Relaxed point defects in N3SiLi5 (C2221)

Each is one defect in a periodic cell, named by the atoms that it adds and removes. Nearby atoms may have rearranged, and its site needn't be the most stable one. Unless it was free, the lattice is the bulk crystal's, which may come from another functional.

C in place of one N atom (CLi60N35Si12, charge +1, atomic moments summing to 1.2 μB), loosely relaxed in r2SCAN:
108
Lattice="-7.161 -6.906 0 -7.161 6.906 0 4.774 0 -9.3226" pbc="T T T"
C -5.68 -0.002 -9.322
N -0.931 0 -9.318
N -1.311 -4.796 -9.12
N -3.712 2.123 -9.094
N 1.071 2.118 -9.125
Si -2.396 -5.782 -8.165
Li -4.772 -3.548 -8.187
Li 0.011 -3.505 -8.165
Li 0.017 -1.289 -8.152
Li -2.324 -1.13 -8.162
Li 2.379 -1.108 -8.173
Si 0.003 1.134 -8.158
Li 2.381 1.086 -8.157
Li -2.365 3.387 -8.159
Li 0.015 3.554 -8.177
Li -2.416 5.607 -8.176
Li -2.362 -3.356 -8.124
Li -4.678 -1.325 -8.123
Li -7.257 -1.145 -8.123
Li -7.178 1.13 -8.08
Li -2.386 1.073 -8.139
Si -4.759 1.202 -8.055
Li -4.769 3.612 -8.111
N -3.456 -4.783 -7.21
N -1.069 2.129 -7.207
N -5.843 2.176 -7.133
N -8.631 0.002 -7.001
N -3.847 0.025 -6.962
N 0.926 0.01 -6.994
N -5.837 -2.079 -6.813
N -1.07 -2.108 -6.793
N -3.46 4.787 -6.804
Li -4.743 -3.544 -5.857
Li -7.124 3.372 -5.859
Li -4.778 5.833 -5.854
Li -4.791 -5.767 -5.834
Li -7.156 -3.36 -5.845
Li -2.364 -3.361 -5.792
Si -9.549 -1.132 -5.848
Li -7.161 -1.058 -5.826
Si -4.779 -1.114 -5.803
Li -2.386 -1.074 -5.824
Si -0.003 -1.117 -5.827
Li -2.385 1.142 -5.801
Li -7.172 1.151 -5.779
Li -9.558 1.307 -5.834
Li -4.788 1.321 -5.775
Li -0.007 1.311 -5.828
Li -2.379 3.353 -5.842
Li -4.763 3.551 -5.797
N -8.472 -2.118 -4.896
N -3.709 -2.113 -4.866
N -6.093 4.8 -4.874
N -10.481 -0.005 -4.676
N -0.934 0.005 -4.663
N -5.708 0.001 -4.647
N -6.092 -4.788 -4.46
N -8.487 2.11 -4.448
N -3.704 2.108 -4.436
Li -4.782 5.758 -3.554
Li -4.78 -5.845 -3.517
Li -4.785 -3.548 -3.502
Li -7.175 -3.357 -3.517
Li -9.555 -1.327 -3.55
Li -4.776 -1.31 -3.485
Li -0.009 -1.304 -3.503
Li -7.155 -1.144 -3.511
Li -2.393 -1.14 -3.502
Si -9.559 1.108 -3.519
Li -7.166 1.077 -3.476
Si -4.773 1.123 -3.476
Li -2.388 1.067 -3.485
Si -0.003 1.131 -3.504
Li -2.39 3.349 -3.511
Li -7.148 3.369 -3.526
Li -4.754 3.543 -3.474
Li -2.369 -3.368 -3.445
N -10.62 2.075 -2.516
N -5.846 2.112 -2.519
N -1.07 2.118 -2.538
N -8.623 -0.028 -2.358
N -3.849 -0.011 -2.321
N 0.916 -0.004 -2.337
N -10.612 -2.179 -2.192
N -5.843 -2.124 -2.115
N -8.23 4.78 -2.124
Si -9.531 -1.206 -1.266
Li -11.95 -1.133 -1.255
Li -7.189 -5.606 -1.168
Li -9.542 -3.614 -1.198
Li -4.752 -3.555 -1.16
Li -7.136 -3.388 -1.184
Li -7.157 -1.073 -1.173
Si -4.773 -1.135 -1.158
Li -2.393 -1.088 -1.176
Li -12.035 1.143 -1.215
Li -2.397 1.107 -1.163
Li -9.463 1.322 -1.199
Li -4.763 1.288 -1.158
Li -7.125 3.356 -1.212
Li -4.759 3.502 -1.168
Si -7.168 5.785 -1.175
Li -7.106 1.13 -1.146
Li -9.535 3.548 -1.118
N -8.483 -2.127 -0.228
N -3.701 -2.118 -0.196
N -6.086 4.795 -0.217
N -0.933 0.002 -0.007

C in place of one N atom (CLi60N35Si12, atomic moments summing to 0.6 μB), loosely relaxed in r2SCAN:
108
Lattice="-7.161 -6.906 0 -7.161 6.906 0 4.774 0 -9.3226" pbc="T T T"
N -1.331 -4.772 -9.117
N 1.073 2.116 -9.123
N -3.694 2.151 -9.106
Si -2.394 -5.767 -8.159
Li -4.773 -3.535 -8.183
Li -2.396 -3.346 -8.156
Li 0.01 -1.29 -8.156
Li -7.254 -1.113 -8.176
Li -2.349 -1.123 -8.166
Li 2.381 -1.118 -8.162
Si 0.002 1.138 -8.158
Li 2.387 1.086 -8.154
Li -2.372 3.388 -8.161
Li 0.014 3.567 -8.168
Li -2.411 5.611 -8.166
Li -0.003 -3.514 -8.146
Li -4.689 -1.307 -8.147
Li -7.159 1.12 -8.133
Li -2.386 1.092 -8.149
Si -4.759 1.178 -8.12
Li -4.762 3.586 -8.13
N -3.461 -4.782 -7.194
N -1.06 2.13 -7.199
N -5.831 2.167 -7.153
N -8.629 0.01 -6.999
N -3.826 0.018 -6.97
N 0.932 0.01 -6.994
N -5.825 -2.091 -6.811
N -1.06 -2.109 -6.788
N -3.455 4.795 -6.789
Li -4.777 -5.767 -5.823
Li -4.742 -3.546 -5.85
Li -7.143 -3.358 -5.834
Li -2.362 -3.363 -5.813
Si -9.54 -1.124 -5.838
Li -7.152 -1.064 -5.849
Si -4.763 -1.118 -5.822
Li -2.38 -1.072 -5.828
Si 0.007 -1.12 -5.828
Li -7.159 1.149 -5.816
Li -2.384 1.138 -5.819
Li -9.553 1.308 -5.826
Li -4.769 1.316 -5.806
Li 0.002 1.31 -5.826
Li -7.126 3.365 -5.836
Li -2.372 3.357 -5.839
Li -4.765 3.546 -5.812
Li -4.768 5.834 -5.832
N -8.462 -2.112 -4.889
N -3.697 -2.116 -4.868
N -6.085 4.802 -4.867
N -10.47 -0.004 -4.665
N -5.696 0.002 -4.661
N -0.925 0.004 -4.666
N -6.082 -4.793 -4.452
N -8.475 2.115 -4.453
N -3.693 2.111 -4.447
Li -4.765 -5.84 -3.491
Li -4.768 -3.547 -3.491
Li -7.152 -3.356 -3.493
Li -2.372 -3.363 -3.471
Li -9.538 -1.318 -3.52
Li -4.77 -1.307 -3.496
Li -0.003 -1.302 -3.5
Li -7.153 -1.136 -3.516
Li -2.387 -1.138 -3.501
Si -9.542 1.115 -3.503
Li -7.154 1.076 -3.495
Si -4.767 1.126 -3.493
Li -2.379 1.072 -3.495
Si 0.003 1.127 -3.499
Li -7.146 3.368 -3.5
Li -2.382 3.358 -3.504
Li -4.742 3.546 -3.477
Li -4.769 5.76 -3.516
N -10.604 2.09 -2.515
N -5.837 2.112 -2.533
N -1.065 2.115 -2.541
N -8.601 -0.018 -2.355
N -3.843 -0.007 -2.329
N 0.918 -0.004 -2.333
N -10.605 -2.168 -2.173
N -5.834 -2.125 -2.126
N -8.237 4.786 -2.131
Li -7.181 -5.606 -1.164
Li -9.533 -3.584 -1.19
Li -7.145 -3.384 -1.164
Si -9.538 -1.176 -1.208
Li -11.935 -1.113 -1.203
Li -7.162 -1.09 -1.181
Si -4.769 -1.136 -1.166
Li -2.389 -1.083 -1.171
Li -12.024 1.119 -1.161
Li -7.124 1.126 -1.161
Li -2.39 1.121 -1.165
Li -9.466 1.31 -1.178
Li -4.764 1.294 -1.165
Li -7.165 3.351 -1.166
Li -4.772 3.518 -1.168
Si -7.164 5.771 -1.173
Li -4.765 -3.563 -1.145
Li -9.545 3.539 -1.137
N -8.468 -2.148 -0.221
N -3.701 -2.114 -0.198
N -6.104 4.778 -0.21
C -10.517 0.001 -0.001
N -5.699 0.002 -0.002
N -0.931 0.002 -0.005
